Relaxed crystal structures

AgAu2 (I4/mmm), relaxed in r2SCAN:
{"group": "I4/mmm", "cell": {"a": 2.897, "c": 12.49}, "sites": [["Ag", "2a", 0, 0, 0], ["Au", "4e", 0, 0, 0.3347]]}

PdAg2 (I4/mmm), relaxed in r2SCAN:
{"group": "I4/mmm", "cell": {"a": 2.88, "c": 11.902}, "sites": [["Pd", "2a", 0, 0, 0], ["Ag", "4e", 0, 0, 0.3363]]}

PdAu2 (C2/m), relaxed in r2SCAN:
{"group": "C2/m", "cell": {"a": 8.922, "b": 4.104, "c": 5.7, "beta": 106.32}, "sites": [["Pd", "4i", 0.3331, 0, 0.1676], ["Au", "2a", 0, 0, 0], ["Au", "2c", 0, 0, 0.5], ["Au", "4i", 0.667, 0, 0.3283]]}
